Relaxed structures: Fm-3m Pt(100) on Fd-3m Pd13Te3(100)

10 cells of Pt(100) on 1 of Pd13Te3(100), with [021] along [011]; the film is strained by +2.4% and +2.4% in the plane and −4.1% along its normal. The learned potential PET-MAD placed the film on the substrate, for up to three pairs of terminations. DFT then relaxed up to 6 Å on each side of the interface, with the rest of the substrate held and the rest of the film rigid, and the same atoms of each slab alone.

The interface (Pd52Pt60Te12), relaxed in r2SCAN+rVV10:
124
Lattice="9.0118 0 0 0 9.0118 0 0 0 38.4" pbc="T T F"
Te 7.205 0.002 7.652
Pd 0.055 2.266 7.687
Pd 1.913 4.499 7.683
Pd 0.05 6.72 7.708
Te 8.569 4.487 8.811
Pd 6.613 2.217 9.042
Pd 6.614 6.798 9.047
Pd 0.403 9.008 9.007
Pd 4.691 0.002 9.12
Pd 2.388 2.131 9.111
Pd 2.391 6.879 9.107
Pd 4.182 4.505 9.31
Pd 1.65 4.508 10.384
Te 4.508 2.236 10.568
Pd 9.003 2.232 10.648
Pd 6.749 4.507 10.569
Te 4.507 6.776 10.566
Pd 7.062 0.002 10.699
Pd 9.004 6.779 10.65
Pd 2.289 9.009 10.834
Pd 4.639 0.002 12.096
Pd 6.632 2.332 12.228
Pd 2.369 2.431 12.184
Pd 2.369 6.581 12.185
Pd 6.629 6.681 12.225
Te 0.096 9.01 12.183
Pd 4.499 4.508 12.26
Pd 8.936 4.506 12.401
Pd 0 2.064 13.661
Pd 0 6.948 13.661
Pd 2.253 0 13.795
Pd 6.759 0 13.795
Te 2.253 4.506 13.795
Te 6.759 4.506 13.795
Pd 4.506 2.064 13.928
Pd 4.506 6.948 13.928
Pd 4.5 4.486 15.242
Pd 6.906 2.216 15.255
Pd 0.031 4.565 15.278
Pd 2.167 6.58 15.301
Pd 6.834 6.68 15.252
Te 4.445 0.071 15.447
Pd 2.121 2.429 15.357
Pd 0.097 8.951 15.654
Te 8.904 2.137 17.041
Pd 7.034 4.171 17.046
Pd 4.91 2.244 17.11
Pd 6.536 8.915 17.117
Pd 1.886 4.385 17.344
Pd 3.938 7.423 17.327
Pd 2.526 0.824 17.442
Te 7.752 6.579 17.609
Pd 1.188 7.257 17.632
Te 4.453 4.893 17.786
Pd 7.26 1.693 19.169
Pd 4.689 0.535 19.299
Pd 1.004 2.489 19.343
Pd 3.644 3.157 19.437
Pd 0.032 5.135 19.376
Pd 5.66 6.918 19.398
Pd 2.804 5.985 19.508
Pd 8.221 8.105 19.536
Pd 6.294 4.229 19.589
Te 1.917 8.755 19.706
Pt 8.182 3.35 21.332
Pt 6.408 8.801 21.348
Pt 0.066 0.77 21.397
Pt 2.829 1.554 21.411
Pt 5.51 2.367 21.364
Pt 1.846 4.199 21.366
Pt 4.559 5.127 21.425
Pt 7.324 6.054 21.396
Pt 0.988 6.891 21.385
Pt 3.784 7.839 21.351
Pt 4.621 0.626 23.299
Pt 7.302 1.556 23.295
Pt 0.992 2.464 23.316
Pt 3.691 3.334 23.291
Pt 6.39 4.232 23.262
Pt 0.087 5.13 23.282
Pt 2.802 6.036 23.282
Pt 5.518 6.947 23.273
Pt 8.197 7.862 23.264
Pt 1.893 8.734 23.292
Pt 0.092 0.635 25.158
Pt 2.801 1.532 25.166
Pt 5.496 2.443 25.168
Pt 8.194 3.341 25.176
Pt 1.895 4.25 25.172
Pt 4.607 5.149 25.161
Pt 7.311 6.036 25.155
Pt 0.993 6.942 25.155
Pt 3.703 7.841 25.159
Pt 6.408 8.743 25.17
Pt 4.601 0.637 27.018
Pt 7.304 1.538 27.018
Pt 0.996 2.439 27.018
Pt 3.7 3.34 27.018
Pt 6.403 4.241 27.018
Pt 0.095 5.143 27.018
Pt 2.798 6.044 27.018
Pt 5.502 6.945 27.018
Pt 8.206 7.846 27.018
Pt 1.897 8.747 27.018
Pt 0.097 0.637 28.9
Pt 2.8 1.538 28.9
Pt 5.504 2.439 28.9
Pt 8.207 3.34 28.9
Pt 1.899 4.241 28.9
Pt 4.603 5.142 28.9
Pt 7.306 6.044 28.9
Pt 0.998 6.945 28.9
Pt 3.701 7.846 28.9
Pt 6.405 8.747 28.9
Pt 4.603 0.639 30.735
Pt 7.306 1.54 30.735
Pt 0.998 2.441 30.735
Pt 3.701 3.342 30.735
Pt 6.405 4.243 30.735
Pt 0.097 5.145 30.735
Pt 2.8 6.046 30.735
Pt 5.504 6.947 30.735
Pt 8.207 7.848 30.735
Pt 1.899 8.749 30.735

The strained slab of Fm-3m Pt(100) alone (Pt60), relaxed in r2SCAN+rVV10:
60
Lattice="9.0118 0 0 0 9.0118 0 0 0 22.4" pbc="T T F"
Pt 0.108 0.596 6.578
Pt 2.812 1.497 6.578
Pt 5.516 2.398 6.578
Pt 8.22 3.299 6.578
Pt 1.911 4.2 6.578
Pt 4.615 5.102 6.578
Pt 7.318 6.003 6.578
Pt 1.01 6.904 6.578
Pt 3.713 7.805 6.578
Pt 6.417 8.708 6.578
Pt 4.614 0.596 8.414
Pt 7.318 1.497 8.415
Pt 1.01 2.398 8.414
Pt 3.713 3.299 8.414
Pt 6.417 4.2 8.414
Pt 0.108 5.101 8.414
Pt 2.812 6.003 8.414
Pt 5.515 6.904 8.413
Pt 8.219 7.805 8.414
Pt 1.91 8.706 8.414
Pt 0.108 0.595 10.277
Pt 2.811 1.496 10.277
Pt 5.515 2.398 10.277
Pt 8.219 3.299 10.277
Pt 1.91 4.2 10.277
Pt 4.614 5.101 10.276
Pt 7.317 6.002 10.277
Pt 1.009 6.904 10.277
Pt 3.713 7.805 10.276
Pt 6.416 8.706 10.277
Pt 4.614 0.595 12.141
Pt 7.317 1.496 12.141
Pt 1.009 2.397 12.141
Pt 3.713 3.299 12.141
Pt 6.416 4.2 12.141
Pt 0.108 5.101 12.141
Pt 2.811 6.002 12.141
Pt 5.515 6.903 12.141
Pt 8.219 7.805 12.141
Pt 1.91 8.706 12.141
Pt 0.11 0.595 14.023
Pt 2.813 1.496 14.023
Pt 5.517 2.397 14.023
Pt 8.22 3.299 14.023
Pt 1.912 4.2 14.023
Pt 4.616 5.101 14.023
Pt 7.319 6.002 14.023
Pt 1.011 6.903 14.023
Pt 3.715 7.804 14.023
Pt 6.418 8.706 14.023
Pt 4.616 0.597 15.859
Pt 7.319 1.498 15.859
Pt 1.011 2.399 15.859
Pt 3.714 3.301 15.859
Pt 6.418 4.202 15.859
Pt 0.11 5.103 15.859
Pt 2.813 6.004 15.859
Pt 5.517 6.905 15.859
Pt 8.22 7.807 15.859
Pt 1.912 8.708 15.859

The interface (Pd52Pt60Te12), relaxed in r2SCAN+rVV10:
124
Lattice="9.0118 0 0 0 9.0118 0 0 0 38.4" pbc="T T F"
Te 6.813 0.006 7.616
Pd 4.476 6.573 7.743
Pd 2.537 4.554 7.852
Pd 0.064 2.991 8.257
Te 0.123 5.572 8.411
Pd 0.062 0.182 8.947
Pd 6.667 2.115 9.14
Pd 6.813 6.839 9.073
Pd 2.214 7.044 9.1
Pd 2.41 2.116 9.193
Pd 4.547 8.989 9.167
Pd 4.861 4.412 9.353
Pd 7.494 4.458 10.233
Pd 1.622 4.483 10.382
Te 4.508 2.192 10.646
Te 4.452 6.706 10.553
Pd 2.111 0.034 10.846
Pd 0.035 2.181 10.816
Pd 0.008 6.855 10.771
Pd 6.955 8.99 10.843
Pd 4.525 8.968 12.126
Pd 2.389 2.443 12.228
Pd 6.649 2.452 12.188
Pd 6.612 6.542 12.156
Pd 2.374 6.585 12.209
Te 0.003 0.004 12.293
Pd 4.491 4.496 12.291
Pd 9.002 4.512 12.485
Pd 0 2.064 13.701
Pd 0 6.948 13.701
Pd 2.253 0 13.835
Pd 6.759 0 13.835
Te 2.253 4.506 13.835
Te 6.759 4.506 13.835
Pd 4.506 2.064 13.968
Pd 4.506 6.948 13.968
Pd 4.502 4.532 15.265
Pd 8.956 4.522 15.282
Pd 6.922 2.334 15.373
Pd 6.827 6.609 15.413
Te 4.535 8.969 15.417
Pd 0.043 0.162 15.542
Pd 2.19 6.601 15.476
Pd 2.053 2.479 15.583
Te 8.929 6.976 16.866
Pd 2.463 8.968 16.916
Pd 6.626 0.021 16.963
Pd 4.651 2.055 16.965
Pd 6.638 4.411 17.197
Pd 4.749 6.894 17.2
Te 8.726 2.683 17.295
Pd 1.383 4.879 17.578
Te 3.945 4.467 17.817
Pd 0.011 0.249 18.349
Pd 4.548 9.009 18.957
Pd 7.13 1.824 19.27
Te 2.241 0.831 19.405
Pd 3.046 6.353 19.442
Pd 0.351 6.854 19.43
Pd 6.842 7.895 19.433
Pd 8.35 4.321 19.468
Pd 5.716 5.434 19.542
Pd 4.689 2.751 19.617
Pd 2.047 3.462 19.709
Pt 8.442 0.002 21.272
Pt 4.809 7.294 21.339
Pt 2.073 8.087 21.313
Pt 5.742 0.866 21.367
Pt 6.593 3.564 21.439
Pt 7.525 6.224 21.418
Pt 0.204 2.632 21.456
Pt 3.904 4.581 21.507
Pt 1.192 5.362 21.45
Pt 3.042 1.814 21.622
Pt 1.151 0.865 23.313
Pt 7.492 1.761 23.324
Pt 8.399 4.502 23.345
Pt 5.703 5.437 23.322
Pt 2.986 6.365 23.309
Pt 0.287 7.216 23.286
Pt 6.631 8.096 23.277
Pt 3.938 8.976 23.322
Pt 4.844 2.716 23.362
Pt 2.087 3.638 23.363
Pt 5.712 0.891 25.204
Pt 2.998 1.791 25.182
Pt 0.295 2.695 25.198
Pt 6.619 3.609 25.215
Pt 3.905 4.518 25.206
Pt 1.195 5.43 25.205
Pt 7.499 6.308 25.196
Pt 4.807 7.214 25.202
Pt 2.09 8.121 25.196
Pt 8.398 8.996 25.203
Pt 1.198 0.899 27.057
Pt 7.506 1.8 27.057
Pt 4.803 2.701 27.057
Pt 2.099 3.603 27.057
Pt 8.408 4.504 27.057
Pt 5.704 5.405 27.057
Pt 3.001 6.306 27.057
Pt 0.297 7.207 27.057
Pt 6.605 8.108 27.057
Pt 3.902 9.01 27.057
Pt 5.706 0.899 28.939
Pt 3.002 1.8 28.939
Pt 0.299 2.702 28.939
Pt 6.607 3.603 28.939
Pt 3.904 4.504 28.939
Pt 1.2 5.405 28.939
Pt 7.508 6.306 28.939
Pt 4.805 7.207 28.939
Pt 2.101 8.109 28.939
Pt 8.409 9.01 28.939
Pt 1.2 0.897 30.774
Pt 7.508 1.798 30.774
Pt 4.805 2.699 30.774
Pt 2.101 3.601 30.774
Pt 8.409 4.502 30.774
Pt 5.706 5.403 30.774
Pt 3.002 6.304 30.774
Pt 0.299 7.205 30.774
Pt 6.607 8.107 30.774
Pt 3.903 9.008 30.774

The interface (Pd52Pt60Te12), relaxed in r2SCAN+rVV10:
124
Lattice="9.0118 0 0 0 9.0118 0 0 0 35.84" pbc="T T F"
Pd 4.503 2.647 6.646
Pd 4.51 6.361 6.648
Te 2.148 0.003 6.675
Te 6.858 0.021 6.67
Pd 9.004 2.273 6.813
Pd 2.358 4.508 6.845
Pd 6.649 4.506 6.846
Pd 0.021 6.709 6.814
Te 9.008 4.493 7.996
Pd 4.508 0.005 8.135
Pd 6.66 6.912 8.249
Pd 9.009 9.001 8.216
Pd 2.358 2.109 8.262
Pd 6.644 2.113 8.271
Pd 2.37 6.904 8.262
Pd 4.504 4.505 8.565
Pd 1.96 4.505 9.686
Pd 7.048 4.512 9.688
Te 4.502 2.21 9.84
Pd 9.011 2.273 9.848
Te 4.513 6.804 9.833
Pd 0.003 6.735 9.85
Pd 2.093 9.01 9.99
Pd 6.917 9.011 9.991
Pd 4.504 0 11.294
Te 0 0 11.42
Pd 2.368 2.368 11.42
Pd 6.644 2.368 11.42
Pd 4.506 4.506 11.42
Pd 2.368 6.644 11.42
Pd 6.644 6.644 11.42
Pd 0 4.506 11.583
Pd 0 2.064 12.88
Pd 0 6.948 12.88
Pd 2.183 0.043 13.012
Pd 6.739 0.044 12.963
Te 2.261 4.463 12.956
Te 6.719 4.518 13.004
Pd 4.527 6.881 13.053
Pd 4.482 1.886 13.235
Pd 2.276 6.585 14.443
Pd 4.503 4.424 14.502
Pd 8.94 4.549 14.521
Pd 6.836 2.415 14.643
Pd 6.825 6.667 14.613
Pd 2.176 2.471 14.673
Pd 8.795 0.068 14.793
Te 4.811 8.704 14.76
Te 0.165 6.835 15.949
Pd 2.436 8.931 15.858
Pd 4.549 1.891 16.093
Te 9.007 2.381 16.102
Pd 4.312 6.599 16.439
Pd 6.689 4.686 16.46
Pd 2.002 4.76 16.496
Pd 6.55 8.596 16.672
Te 4.35 4.13 17.348
Pd 0.049 0.402 17.647
Pd 2.305 2.1 17.589
Pd 6.711 2.164 17.627
Pd 1.799 7.274 17.937
Pd 4.234 8.773 18.025
Pd 8.869 3.979 18.086
Pd 7.827 6.632 18.073
Pt 2.371 0.363 19.757
Pt 5.308 1.332 19.81
Pt 4.322 3.917 19.837
Pt 6.945 4.793 19.83
Pt 3.53 6.61 19.784
Pt 6.063 7.622 19.759
Pt 8.03 2.056 19.886
Pt 1.644 3.077 19.93
Pt 0.782 5.705 19.89
Pt 8.815 8.349 19.968
Pt 7.018 0.322 21.742
Pt 3.427 2.101 21.716
Pt 6.15 3.026 21.739
Pt 5.236 5.761 21.724
Pt 7.87 6.6 21.737
Pt 1.667 7.515 21.743
Pt 4.307 8.476 21.682
Pt 0.735 1.187 21.779
Pt 8.826 3.937 21.761
Pt 2.564 4.861 21.757
Pt 2.534 0.314 23.628
Pt 5.226 1.231 23.601
Pt 7.945 2.115 23.625
Pt 1.639 3.027 23.608
Pt 4.337 3.92 23.613
Pt 7.022 4.824 23.62
Pt 0.722 5.729 23.616
Pt 3.449 6.637 23.616
Pt 6.115 7.55 23.616
Pt 8.826 8.405 23.613
Pt 7.034 0.317 25.474
Pt 0.726 1.218 25.474
Pt 3.429 2.119 25.474
Pt 6.133 3.021 25.474
Pt 8.837 3.922 25.474
Pt 2.528 4.823 25.474
Pt 5.232 5.724 25.474
Pt 7.935 6.625 25.474
Pt 1.627 7.527 25.474
Pt 4.331 8.428 25.474
Pt 2.53 0.317 27.356
Pt 5.234 1.218 27.356
Pt 7.937 2.119 27.356
Pt 1.629 3.021 27.356
Pt 4.333 3.922 27.356
Pt 7.036 4.823 27.356
Pt 0.728 5.724 27.356
Pt 3.431 6.625 27.356
Pt 6.135 7.526 27.356
Pt 8.838 8.428 27.356
Pt 7.036 0.319 29.191
Pt 0.728 1.22 29.191
Pt 3.431 2.121 29.191
Pt 6.135 3.023 29.191
Pt 8.838 3.924 29.191
Pt 2.53 4.825 29.191
Pt 5.234 5.726 29.191
Pt 7.937 6.627 29.191
Pt 1.629 7.529 29.191
Pt 4.332 8.43 29.191
